Relaxed structures from a DFT study of these cases:
- the reaction C3H9Si* + H2O → C3H10OSi + H* at a full inhibitor layer of (dimethylamino)trimethylsilane (bound by SiMe3(NMe2) + H* → SiC3H9* + C2H7N; 3.4 per nm²) on amorphous TiO2 with 4.1 OH per nm²
- the reaction C3H9OSi* + H2O → C3H10OSi + OH* at a full inhibitor layer of (dimethylamino)trimethylsilane (bound by SiMe3(NMe2) + H* → SiC3H9* + C2H7N; 3.4 per nm²) on amorphous TiO2 with 4.1 OH per nm²
- H2O adsorbed on a full inhibitor layer of (dimethylamino)trimethylsilane (bound by SiMe3(NMe2) + H* → SiC3H9* + C2H7N; 3.4 per nm²) on amorphous TiO2 with 4.1 OH per nm²

They can include metastable forms and reference structures, such as a clean host or a free molecule. Learned potentials proposed many of the starting structures, and made any amorphous part.

A slab (C15H48O76Si5Ti36), relaxed in r2SCAN+rVV10 with the first 47 atoms held:
180
Lattice="13 0 0 -6.5 11.2583 0 0 0 32.5" pbc="T T F"
O 7.145 3.862 6
O -3.152 5.491 6.403
O 4.19 3.112 6.476
O 3.922 0.177 6.751
Ti 8.773 4.061 6.781
O -2.293 8.465 6.923
O 9.6 2.466 7.042
Ti 5.65 3.967 7.07
Ti -2.344 6.75 7.476
Ti 3.905 1.723 7.724
O 5.365 5.664 7.66
Ti -2.189 10.043 7.885
O -0.652 6.258 7.987
Ti 9.406 1.253 8.396
O 8.118 4.448 8.43
O 4.618 8.38 8.356
O 4.009 11.092 8.418
O 5.609 2.754 8.466
O 7.615 0.843 8.588
O 2.293 1.978 8.579
O -0.467 9.516 8.633
O -3.709 9.711 8.83
Ti 5.281 6.845 9.042
O 4.681 0.531 9.054
O -3.212 6.684 9.059
O 7.301 7.459 9.077
O 1.489 4.777 9.332
O 6.505 10.214 9.358
Ti 4.756 9.804 9.48
Ti 6.247 1.338 9.596
Ti 8.244 5.801 9.605
Ti 0.101 5.889 9.558
Ti -5.105 9.102 9.731
O 9.809 2.031 9.945
O 3.756 6.204 9.909
Ti 1.299 1.832 10.098
Ti 0.307 9.35 10.187
O 2.165 9.78 10.227
O -0.526 1.768 10.281
O 6.402 5.481 10.282
O 0.693 7.411 10.531
Ti 2.87 4.807 10.566
O -1.097 5.112 10.661
O 4.293 3.589 10.766
O 5.373 8.192 10.752
O -0.17 11.157 10.923
O 1.778 0.325 10.963
O 6.782 2.582 11.073
Ti 10.978 1.405 11.201
O 8.9 5.039 11.152
O -1.38 8.972 11.247
O 1.814 3.073 11.344
O 4.435 10.675 11.292
Ti 5.807 4.249 11.446
O -4.338 8.816 11.423
Ti -2.456 4.939 11.833
Ti 2.681 10.119 11.955
O 8.862 0.716 12.059
O 10.747 3.059 12.101
O 1.934 5.52 12.086
Ti 1.491 7.288 12.308
Ti 5.068 7.49 12.343
Ti -2.773 8.591 12.335
O 4.652 5.589 12.443
O 3.117 8.084 12.363
O 0.932 9.361 12.436
O -2.437 6.759 12.538
Ti 7.562 1.825 12.64
Ti -0.703 10.481 12.646
O -2.673 10.67 12.718
Ti -4.384 11.247 12.699
O 6.809 6.973 12.942
O 11.839 1.164 13.111
Ti 1.797 3.293 13.196
O 6.267 3.9 13.334
O 6.404 0.706 13.5
O -5.686 10.228 13.504
O 2.016 1.545 13.592
O 5.362 8.824 13.625
O -2.279 4.717 13.79
O 8.512 2.755 13.859
Ti -1.524 2.971 13.894
O 0.195 3.64 13.924
O 0.533 6.943 13.925
O -1.265 9.113 13.888
O 3.437 10.449 13.932
Ti 5.372 10.745 13.891
H 0.257 6.02 14.046
Ti 7.277 8.285 14.046
O 3.232 3.904 14.149
O -3.83 8.145 14.069
Ti 4.737 4.837 14.206
Ti -2.973 6.417 14.407
Ti 7.617 3.981 14.928
O 8.446 5.559 14.939
O 4.387 6.414 15.027
Ti -0.504 8.327 15.297
O 1.231 9.047 15.416
O 10.899 2.445 15.506
O -1.657 6.808 15.505
H 4.648 1.374 15.571
Ti 2.703 10.015 15.579
O 5.78 11.078 15.577
H -3.944 11.205 15.591
O 5.821 4.167 15.767
O 6.756 7.93 15.774
H 0.81 2.481 16.193
Ti 5.031 7.563 16.294
H -4.391 9.628 16.28
H 6.208 1.102 16.354
O 3.94 8.989 16.409
C -4.43 10.707 16.432
O 8.953 0.331 16.459
C 5.198 1.491 16.509
O 8.246 3.23 16.473
H 2.791 3.588 16.541
Ti 9.573 2.022 16.688
Si 0.378 0.121 16.814
O -1.116 9.139 16.784
C 0.505 1.949 17.095
Si 5.195 3.262 17.067
H 7.911 6.816 17.084
H 4.717 0.845 17.248
C 3.463 3.876 17.347
H -3.809 10.915 17.309
H -0.431 2.381 17.445
H 3.438 4.961 17.45
H 8.514 5.472 17.46
O 8.342 6.351 17.816
H 1.265 2.124 17.859
O 4.98 6.862 17.947
H 0.958 7.226 17.95
H -0.596 6.407 18.16
H 6.151 9.479 18.23
O 10.211 2.212 18.349
H 3.077 3.452 18.277
C 6.215 10.562 18.342
Si -0.881 8.857 18.4
C 0.03 7.223 18.533
H 1.059 10.415 18.512
H 7.128 2.935 18.586
C 6.199 3.502 18.614
H 5.223 10.948 18.585
H 6.446 4.555 18.767
H -3.164 7.988 18.803
C 0.146 10.255 19.091
H -0.417 11.192 19.077
H -3.053 9.705 19.23
H -6.123 10.764 19.188
H 2.534 8.371 19.283
C -2.525 8.748 19.261
H 3.894 9.488 19.278
H 5.617 3.154 19.473
H -2.774 5.081 19.577
H 0.299 6.993 19.568
Si 4.638 7.112 19.562
C 3.503 8.582 19.739
H 2.749 5.512 19.772
H -0.279 3.278 19.872
H 8.624 4.433 19.912
Si 10.331 2.627 19.951
H 6.772 8.244 20.138
H 0.438 10.057 20.126
C 9.678 4.354 20.183
H 4.268 4.722 20.217
H -0.446 1.567 20.278
C 3.71 5.656 20.269
H 6.924 6.502 20.27
H -2.388 8.484 20.314
C -0.872 2.559 20.441
C 6.251 7.341 20.459
H 8.281 1.41 20.611
H 9.698 0.368 20.741
H 3.329 8.787 20.799
C 9.331 1.384 20.913
H 9.775 4.658 21.23
H 3.507 5.864 21.324
H -0.762 2.8 21.502
H 6.081 7.412 21.537
H 9.375 1.58 21.988

A slab (C15H48O76Si5Ti36), relaxed in r2SCAN+rVV10 with the first 47 atoms held:
180
Lattice="13 0 0 -6.5 11.2583 0 0 0 32.5" pbc="T T F"
O 7.145 3.862 6
O -3.152 5.491 6.403
O 4.19 3.112 6.476
O 3.922 0.177 6.751
Ti 8.773 4.061 6.781
O -2.293 8.465 6.923
O 9.6 2.466 7.042
Ti 5.65 3.967 7.07
Ti -2.344 6.75 7.476
Ti 3.905 1.723 7.724
O 5.365 5.664 7.66
Ti -2.189 10.043 7.885
O -0.652 6.258 7.987
Ti 9.406 1.253 8.396
O 8.118 4.448 8.43
O 4.618 8.38 8.356
O 4.009 11.092 8.418
O 5.609 2.754 8.466
O 7.615 0.843 8.588
O 2.293 1.978 8.579
O -0.467 9.516 8.633
O -3.709 9.711 8.83
Ti 5.281 6.845 9.042
O 4.681 0.531 9.054
O -3.212 6.684 9.059
O 7.301 7.459 9.077
O 1.489 4.777 9.332
O 6.505 10.214 9.358
Ti 4.756 9.804 9.48
Ti 6.247 1.338 9.596
Ti 8.244 5.801 9.605
Ti 0.101 5.889 9.558
Ti -5.105 9.102 9.731
O 9.809 2.031 9.945
O 3.756 6.204 9.909
Ti 1.299 1.832 10.098
Ti 0.307 9.35 10.187
O 2.165 9.78 10.227
O -0.526 1.768 10.281
O 6.402 5.481 10.282
O 0.693 7.411 10.531
Ti 2.87 4.807 10.566
O -1.097 5.112 10.661
O 4.293 3.589 10.766
O 5.373 8.192 10.752
O -0.17 11.157 10.923
O 1.778 0.325 10.963
O 6.782 2.582 11.072
Ti 10.978 1.405 11.201
O 8.9 5.039 11.152
O -1.38 8.972 11.248
O 1.814 3.073 11.344
O 4.435 10.674 11.292
Ti 5.807 4.249 11.445
O -4.338 8.815 11.423
Ti -2.455 4.939 11.833
Ti 2.682 10.118 11.955
O 8.862 0.715 12.06
O 10.748 3.059 12.101
O 1.934 5.521 12.086
Ti 1.491 7.288 12.308
Ti 5.067 7.489 12.343
Ti -2.774 8.591 12.335
O 4.652 5.588 12.442
O 3.117 8.085 12.364
O 0.932 9.361 12.436
O -2.435 6.759 12.538
Ti 7.561 1.823 12.639
Ti -0.703 10.48 12.647
O -2.674 10.668 12.719
Ti -4.385 11.245 12.7
O 6.81 6.972 12.941
O 11.839 1.164 13.111
Ti 1.797 3.291 13.197
O 6.268 3.9 13.332
O 6.403 0.706 13.5
O -5.687 10.227 13.503
O 2.014 1.543 13.591
O 5.362 8.822 13.625
O -2.277 4.717 13.79
O 8.512 2.753 13.857
Ti -1.524 2.971 13.894
O 0.195 3.639 13.925
O 0.533 6.943 13.926
O -1.264 9.115 13.891
O 3.438 10.45 13.933
Ti 5.372 10.745 13.892
H 0.257 6.021 14.047
Ti 7.276 8.283 14.046
O 3.232 3.903 14.149
O -3.83 8.146 14.068
Ti 4.737 4.836 14.206
Ti -2.972 6.418 14.406
Ti 7.618 3.98 14.923
O 8.445 5.56 14.933
O 4.385 6.413 15.024
Ti -0.503 8.327 15.297
O 1.232 9.048 15.417
O 10.9 2.445 15.507
O -1.656 6.808 15.504
H 4.687 1.357 15.59
Ti 2.704 10.016 15.58
O 5.783 11.079 15.578
H -3.94 11.225 15.594
O 5.823 4.166 15.765
O 6.755 7.929 15.774
H 0.795 2.487 16.203
Ti 5.029 7.561 16.292
H -4.384 9.638 16.261
H 6.244 1.1 16.385
O 3.941 8.989 16.409
C -4.425 10.715 16.428
O 8.954 0.333 16.459
C 5.231 1.485 16.53
O 8.247 3.233 16.471
H 2.804 3.541 16.542
Ti 9.573 2.024 16.688
Si 0.38 0.121 16.815
O -1.115 9.137 16.787
C 0.498 1.948 17.104
Si 5.211 3.262 17.073
H 7.902 6.838 17.085
H 4.748 0.845 17.273
C 3.47 3.853 17.344
H -3.806 10.911 17.309
H 3.426 4.94 17.43
H 8.506 5.49 17.441
H -0.44 2.371 17.46
O 8.336 6.364 17.809
H 1.26 2.125 17.866
O 4.973 6.855 17.941
H 0.949 7.196 17.942
H -0.616 6.396 18.145
H 6.157 9.471 18.227
H 3.089 3.437 18.28
C 6.22 10.554 18.341
O 10.206 2.217 18.35
Si -0.877 8.843 18.4
C 0.02 7.201 18.524
H 1.067 10.398 18.519
H 7.139 2.956 18.603
C 6.213 3.529 18.617
H 5.228 10.939 18.586
H 6.465 4.584 18.747
H -3.169 7.995 18.793
C 0.158 10.231 19.101
H -0.403 11.169 19.105
H -6.118 10.755 19.188
H 2.54 8.38 19.255
C -2.519 8.737 19.265
H 3.907 9.487 19.294
H -3.036 9.7 19.26
H 5.627 3.204 19.482
H -2.726 5.09 19.536
H 0.286 6.962 19.557
Si 4.627 7.101 19.556
H 2.729 5.51 19.749
C 3.501 8.578 19.733
Si 10.328 2.644 19.949
H -0.274 3.265 19.889
H 8.66 4.487 19.888
H 6.783 8.2 20.121
H 0.456 10.017 20.131
C 9.713 4.388 20.158
H 4.238 4.713 20.21
H -0.464 1.55 20.27
C 3.685 5.65 20.256
H 6.895 6.458 20.291
H -2.382 8.444 20.311
C -0.878 2.544 20.447
C 6.24 7.316 20.458
H 8.251 1.478 20.615
H 9.644 0.407 20.756
H 3.306 8.768 20.793
C 9.3 1.431 20.919
H 9.821 4.711 21.197
H 3.472 5.86 21.309
H -0.768 2.769 21.511
H 6.067 7.415 21.533
H 9.347 1.636 21.992

A slab (C15H46O75Si5Ti36), relaxed in r2SCAN+rVV10 with the first 47 atoms held:
177
Lattice="13 0 0 -6.5 11.2583 0 0 0 32.5" pbc="T T F"
O 7.145 3.862 6
O -3.152 5.491 6.403
O 4.19 3.112 6.476
O 3.922 0.177 6.751
Ti 8.773 4.061 6.781
O -2.293 8.465 6.923
O 9.6 2.466 7.042
Ti 5.65 3.967 7.07
Ti -2.344 6.75 7.476
Ti 3.905 1.723 7.724
O 5.365 5.664 7.66
Ti -2.189 10.043 7.885
O -0.652 6.258 7.987
Ti 9.406 1.253 8.396
O 8.118 4.448 8.43
O 4.618 8.38 8.356
O 4.009 11.092 8.418
O 5.609 2.754 8.466
O 7.615 0.843 8.588
O 2.293 1.978 8.579
O -0.467 9.516 8.633
O -3.709 9.711 8.83
Ti 5.281 6.845 9.042
O 4.681 0.531 9.054
O -3.212 6.684 9.059
O 7.301 7.459 9.077
O 1.489 4.777 9.332
O 6.505 10.214 9.358
Ti 4.756 9.804 9.48
Ti 6.247 1.338 9.596
Ti 8.244 5.801 9.605
Ti 0.101 5.889 9.558
Ti -5.105 9.102 9.731
O 9.809 2.031 9.945
O 3.756 6.204 9.909
Ti 1.299 1.832 10.098
Ti 0.307 9.35 10.187
O 2.165 9.78 10.227
O -0.526 1.768 10.281
O 6.402 5.481 10.282
O 0.693 7.411 10.531
Ti 2.87 4.807 10.566
O -1.097 5.112 10.661
O 4.293 3.589 10.766
O 5.373 8.192 10.752
O -0.17 11.157 10.923
O 1.778 0.325 10.963
O 6.779 2.585 11.071
Ti 10.978 1.405 11.201
O 8.902 5.044 11.152
O 1.813 3.072 11.345
O -1.378 8.97 11.255
O 4.439 10.673 11.291
Ti 5.803 4.253 11.449
O -4.34 8.808 11.425
Ti -2.454 4.944 11.836
Ti 2.686 10.109 11.955
O 8.877 0.71 12.059
O 10.755 3.064 12.099
O 1.924 5.518 12.084
Ti 1.485 7.285 12.308
Ti 5.068 7.485 12.338
Ti -2.775 8.586 12.339
O 4.634 5.586 12.436
O 3.114 8.078 12.364
O 0.934 9.361 12.437
O -2.438 6.758 12.548
Ti 7.571 1.817 12.622
Ti -0.7 10.48 12.652
O -2.671 10.663 12.725
Ti -4.378 11.254 12.702
O 6.801 6.954 12.955
O 11.836 1.166 13.11
Ti 1.79 3.296 13.199
O 6.248 3.912 13.341
O 6.415 0.704 13.5
O -5.677 10.24 13.51
O 2.027 1.55 13.596
O 5.371 8.836 13.585
O 8.509 2.802 13.796
O -2.268 4.723 13.795
Ti -1.536 2.972 13.895
O 0.188 3.628 13.936
O 0.514 6.932 13.92
O -1.254 9.118 13.905
O 3.44 10.437 13.934
Ti 5.373 10.745 13.88
H 0.232 6.01 14.032
Ti 7.276 8.29 14.034
O -3.83 8.138 14.07
O 3.212 3.921 14.157
Ti 4.723 4.847 14.203
Ti -2.982 6.412 14.426
Ti 7.599 3.972 14.922
O 8.473 5.529 15.001
O 4.404 6.423 15.033
Ti -0.49 8.318 15.3
O 1.259 9.004 15.414
H 4.513 1.422 15.505
O 10.857 2.436 15.497
O -1.668 6.82 15.53
Ti 2.736 9.966 15.583
H -3.974 11.11 15.643
O 5.759 11.059 15.575
O 5.796 4.172 15.768
O 6.753 7.963 15.751
H 0.848 2.41 16.172
H 6.065 1.082 16.279
Ti 5.077 7.532 16.322
C 5.069 1.499 16.445
O 8.152 3.078 16.41
O 3.959 8.934 16.428
H -4.457 9.556 16.356
O 9.005 0.253 16.51
H 2.733 3.685 16.532
C -4.476 10.637 16.488
Ti 9.547 1.978 16.684
Si 0.337 0.083 16.831
O -1.055 9.16 16.796
Si 5.131 3.258 17.037
C 0.5 1.912 17.078
H 4.566 0.857 17.172
C 3.42 3.925 17.341
H -0.438 2.373 17.381
H -3.864 10.854 17.369
H 3.433 5.008 17.476
H -2.606 5.389 17.815
H 1.237 2.092 17.864
O 5.072 6.839 17.991
H 1.116 7.434 18.152
O 10.151 2.308 18.347
H 3.022 3.49 18.261
H 8.733 5.081 18.321
H -0.412 6.551 18.306
H 6.149 9.471 18.31
Si -0.792 9.003 18.419
C 6.114 10.561 18.354
H 7.066 2.857 18.538
H 1.143 10.563 18.491
H 5.074 10.864 18.489
C 6.136 3.419 18.595
C 9.766 5.132 18.674
C 0.156 7.408 18.679
H -3.133 8.272 18.745
H 6.375 4.463 18.808
H 6.152 0.13 18.934
H 3.24 8.927 18.963
C 0.205 10.452 19.04
H -0.263 3.979 19.165
H 6.677 10.873 19.239
C -2.449 8.937 19.278
H -2.912 9.927 19.32
H 5.554 3.029 19.435
H -3.162 5.955 19.391
Si 10.307 3.531 19.461
Si 4.746 7.057 19.61
H 0.37 7.231 19.736
H 2.741 5.605 19.805
C 3.744 8.615 19.881
C -0.905 3.641 19.981
H 4.202 4.669 20.145
H 7.021 7.926 20.08
H 0.449 10.325 20.098
H 4.357 9.452 20.215
H -0.53 2.672 20.322
C 3.728 5.641 20.272
H -2.352 8.575 20.304
H 6.937 6.192 20.395
C 6.39 7.133 20.489
H 2.976 8.436 20.637
H 8.192 3.032 20.658
H -0.795 4.351 20.806
C 9.245 3.107 20.933
H 3.579 5.804 21.344
H 9.547 2.151 21.368
H 6.25 7.333 21.555
H 9.335 3.872 21.709

A slab (C12H38O75Si4Ti36), relaxed in r2SCAN+rVV10 with the first 47 atoms held:
165
Lattice="13 0 0 -6.5 11.2583 0 0 0 32.5" pbc="T T F"
O 7.145 3.862 6
O -3.152 5.491 6.403
O 4.19 3.112 6.476
O 3.922 0.177 6.751
Ti 8.773 4.061 6.781
O -2.293 8.465 6.923
O 9.6 2.466 7.042
Ti 5.65 3.967 7.07
Ti -2.344 6.75 7.476
Ti 3.905 1.723 7.724
O 5.365 5.664 7.66
Ti -2.189 10.043 7.885
O -0.652 6.258 7.987
Ti 9.406 1.253 8.396
O 8.118 4.448 8.43
O 4.618 8.38 8.356
O 4.009 11.092 8.418
O 5.609 2.754 8.466
O 7.615 0.843 8.588
O 2.293 1.978 8.579
O -0.467 9.516 8.633
O -3.709 9.711 8.83
Ti 5.281 6.845 9.042
O 4.681 0.531 9.054
O -3.212 6.684 9.059
O 7.301 7.459 9.077
O 1.489 4.777 9.332
O 6.505 10.214 9.358
Ti 4.756 9.804 9.48
Ti 6.247 1.338 9.596
Ti 8.244 5.801 9.605
Ti 0.101 5.889 9.558
Ti -5.105 9.102 9.731
O 9.809 2.031 9.945
O 3.756 6.204 9.909
Ti 1.299 1.832 10.098
Ti 0.307 9.35 10.187
O 2.165 9.78 10.227
O -0.526 1.768 10.281
O 6.402 5.481 10.282
O 0.693 7.411 10.531
Ti 2.87 4.807 10.566
O -1.097 5.112 10.661
O 4.293 3.589 10.766
O 5.373 8.192 10.752
O -0.17 11.157 10.923
O 1.778 0.325 10.963
O 6.779 2.583 11.075
O 8.901 5.037 11.15
Ti 10.978 1.406 11.201
O -1.381 8.97 11.248
O 1.811 3.074 11.344
O 4.435 10.677 11.286
O -4.342 8.813 11.426
Ti 5.804 4.252 11.45
Ti -2.456 4.941 11.835
Ti 2.686 10.115 11.953
O 8.868 0.713 12.061
O 10.752 3.062 12.104
O 1.929 5.516 12.085
Ti 1.487 7.285 12.303
Ti 5.071 7.49 12.342
Ti -2.775 8.588 12.335
O 4.643 5.59 12.444
O 3.116 8.079 12.367
O 0.933 9.36 12.434
O -2.449 6.757 12.541
Ti 7.567 1.825 12.636
Ti -0.701 10.482 12.647
Ti 2.125 0 12.702
O -2.669 10.668 12.719
O 6.803 6.963 12.959
O 11.836 1.166 13.113
Ti 1.793 3.307 13.199
O 6.258 3.908 13.341
O 6.411 0.704 13.502
O -5.674 10.248 13.519
O 2.033 1.56 13.588
O 5.375 8.844 13.592
O 8.514 2.783 13.829
O -2.274 4.721 13.795
Ti -1.537 2.974 13.902
O 0.188 3.63 13.937
O 0.497 6.915 13.899
O -1.261 9.112 13.891
O 3.445 10.439 13.921
Ti 5.385 10.754 13.893
H 0.218 5.991 14.005
Ti 7.277 8.296 14.043
O -3.829 8.147 14.069
O 3.217 3.931 14.159
Ti 4.733 4.848 14.21
Ti -2.989 6.414 14.418
Ti 7.609 3.978 14.937
O 8.462 5.548 14.989
O 4.417 6.428 15.042
Ti -0.496 8.3 15.277
O 1.264 8.967 15.375
O 10.872 2.431 15.51
O -1.674 6.814 15.522
Ti 2.711 9.963 15.547
H 2.534 0.103 15.634
H 4.715 1.353 15.599
O 5.771 11.093 15.585
O 5.809 4.168 15.769
O 6.752 7.988 15.764
H -4.36 9.726 16.212
H 0.644 2.538 16.339
Ti 5.067 7.563 16.319
O 8.896 0.279 16.414
H 6.25 1.087 16.431
O 8.179 3.127 16.441
O 3.95 8.974 16.418
C -4.434 10.79 16.437
H 2.799 3.464 16.538
C 5.238 1.481 16.552
Ti 9.528 1.952 16.649
Si 0.349 0.122 16.843
O -1.049 9.142 16.778
Si 5.208 3.263 17.077
C 0.408 1.938 17.219
H 4.728 0.85 17.283
C 3.452 3.822 17.332
H -3.826 10.961 17.332
H 3.372 4.91 17.381
H -0.526 2.302 17.645
H 1.2 2.102 17.954
O 5.029 6.878 17.989
H 1.206 7.441 18.007
H -0.258 6.449 18.116
H 6.347 9.387 18.24
H 3.077 3.426 18.279
C 6.202 10.466 18.326
O 10.136 2.061 18.356
Si -0.805 8.858 18.386
C 0.254 7.32 18.535
H 0.974 10.567 18.538
H 5.137 10.661 18.451
H 7.168 3.086 18.603
C 6.197 3.576 18.623
H -2.999 7.775 18.691
H 6.361 4.646 18.762
H 3.057 8.892 18.944
H 9.857 1.528 19.104
H -3.085 9.48 19.138
C 0.087 10.321 19.128
C -2.463 8.584 19.194
H 6.72 10.8 19.23
H -0.548 11.21 19.15
H 5.64 3.204 19.487
H 0.489 7.096 19.579
Si 4.646 7.09 19.595
H 2.664 5.597 19.683
C 3.63 8.644 19.84
H 4.123 4.704 20.125
H 4.251 9.505 20.088
C 3.616 5.664 20.212
H 6.881 7.993 20.181
H -2.356 8.315 20.248
H 0.407 10.108 20.151
H 6.811 6.256 20.483
C 6.244 7.187 20.55
H 2.921 8.494 20.658
H 3.395 5.832 21.271
H 6.044 7.378 21.608

A slab (C12H38O75Si4Ti36), relaxed in r2SCAN+rVV10 with the first 47 atoms held:
165
Lattice="13 0 0 -6.5 11.2583 0 0 0 32.5" pbc="T T F"
O 7.145 3.862 6
O -3.152 5.491 6.403
O 4.19 3.112 6.476
O 3.922 0.177 6.751
Ti 8.773 4.061 6.781
O -2.293 8.465 6.923
O 9.6 2.466 7.042
Ti 5.65 3.967 7.069
Ti -2.344 6.75 7.476
Ti 3.905 1.723 7.724
O 5.365 5.664 7.66
Ti -2.189 10.043 7.885
O -0.652 6.258 7.987
Ti 9.406 1.253 8.396
O 8.118 4.448 8.43
O 4.618 8.38 8.356
O 4.009 11.092 8.418
O 5.609 2.754 8.466
O 7.615 0.843 8.588
O 2.293 1.978 8.579
O -0.467 9.516 8.633
O -3.709 9.711 8.83
Ti 5.281 6.845 9.042
O 4.681 0.531 9.054
O -3.212 6.684 9.059
O 7.301 7.459 9.077
O 1.489 4.777 9.332
O 6.505 10.214 9.358
Ti 4.756 9.804 9.48
Ti 6.247 1.338 9.596
Ti 8.244 5.801 9.605
Ti 0.102 5.889 9.558
Ti -5.104 9.102 9.731
O 9.808 2.031 9.945
O 3.756 6.204 9.909
Ti 1.299 1.832 10.098
Ti 0.307 9.35 10.187
O 2.165 9.78 10.227
O -0.526 1.768 10.281
O 6.402 5.481 10.282
O 0.693 7.411 10.531
Ti 2.87 4.807 10.566
O -1.097 5.112 10.661
O 4.293 3.589 10.766
O 5.373 8.192 10.752
O -0.17 11.157 10.923
O 1.778 0.325 10.963
O 6.778 2.584 11.074
Ti 10.978 1.406 11.2
O 8.901 5.039 11.151
O 1.812 3.073 11.345
O -1.38 8.97 11.25
O 4.436 10.675 11.287
Ti 5.803 4.254 11.449
O -4.343 8.813 11.426
Ti -2.456 4.94 11.834
Ti 2.688 10.109 11.954
O 8.871 0.71 12.061
O 10.75 3.06 12.102
O 1.927 5.517 12.084
Ti 1.487 7.286 12.305
Ti 5.073 7.488 12.342
Ti -2.777 8.588 12.336
O 4.64 5.589 12.443
O 3.115 8.08 12.366
O 0.933 9.359 12.434
O -2.445 6.758 12.541
Ti 7.569 1.817 12.628
Ti -0.702 10.48 12.648
Ti 2.123 -0.001 12.702
O -2.67 10.667 12.723
O 6.805 6.963 12.957
O 11.835 1.166 13.112
Ti 1.79 3.303 13.2
O 6.258 3.915 13.341
O 6.412 0.704 13.5
O -5.675 10.248 13.522
O 2.032 1.557 13.591
O 5.374 8.843 13.589
O 8.51 2.786 13.818
O -2.276 4.721 13.792
Ti -1.54 2.97 13.901
O 0.186 3.628 13.937
O 0.505 6.918 13.907
O -1.258 9.113 13.895
O 3.444 10.44 13.927
Ti 5.379 10.753 13.894
H 0.226 5.995 14.016
Ti 7.278 8.298 14.041
O -3.828 8.146 14.069
O 3.213 3.929 14.16
Ti 4.731 4.845 14.211
Ti -2.986 6.414 14.415
Ti 7.607 3.979 14.92
O 8.459 5.544 14.981
O 4.42 6.422 15.043
Ti -0.491 8.303 15.281
O 1.259 8.986 15.385
O 10.858 2.433 15.504
O -1.672 6.81 15.518
H 4.698 1.345 15.578
Ti 2.72 9.967 15.563
O 5.762 11.093 15.586
H 2.511 0.054 15.662
O 5.812 4.157 15.767
O 6.756 7.983 15.761
H 0.666 2.533 16.306
Ti 5.074 7.552 16.323
H -4.402 9.7 16.286
H 6.238 1.071 16.398
O 8.187 3.124 16.436
O 3.955 8.955 16.416
O 8.941 0.267 16.455
C 5.228 1.466 16.527
H 2.799 3.485 16.539
C -4.464 10.771 16.482
Ti 9.528 1.969 16.672
O -1.056 9.127 16.787
Si 0.321 0.132 16.857
Si 5.208 3.244 17.067
C 0.403 1.955 17.194
H 4.724 0.83 17.258
C 3.459 3.818 17.338
H 3.395 4.905 17.411
H -3.856 10.965 17.371
H -0.536 2.34 17.589
H 1.18 2.125 17.943
O 5.044 6.861 17.992
H 1.227 7.453 18.025
H -0.217 6.43 18.082
H 3.083 3.406 18.278
H 6.206 9.44 18.266
C 6.131 10.526 18.348
O 10.125 2.135 18.379
Si -0.822 8.821 18.393
C 0.267 7.303 18.529
H 5.083 10.792 18.492
H 7.137 2.962 18.608
C 6.207 3.526 18.614
H 0.921 10.569 18.614
H 6.444 4.585 18.735
H -2.989 7.669 18.658
H 3.073 8.881 18.932
H 10.007 2.893 18.957
H -3.132 9.367 19.109
C -2.484 8.49 19.173
C 0.022 10.292 19.171
H 6.682 10.83 19.243
H -0.634 11.165 19.189
H 5.623 3.209 19.482
H 0.485 7.063 19.573
Si 4.657 7.081 19.597
H 2.68 5.581 19.707
C 3.632 8.627 19.835
H 4.146 4.688 20.123
H 4.239 9.493 20.098
C 3.64 5.647 20.222
H 6.894 7.99 20.166
H -2.388 8.221 20.228
H 0.319 10.075 20.2
H 6.825 6.254 20.482
C 6.26 7.186 20.546
H 2.908 8.467 20.638
H 3.434 5.81 21.284
H 6.066 7.386 21.603
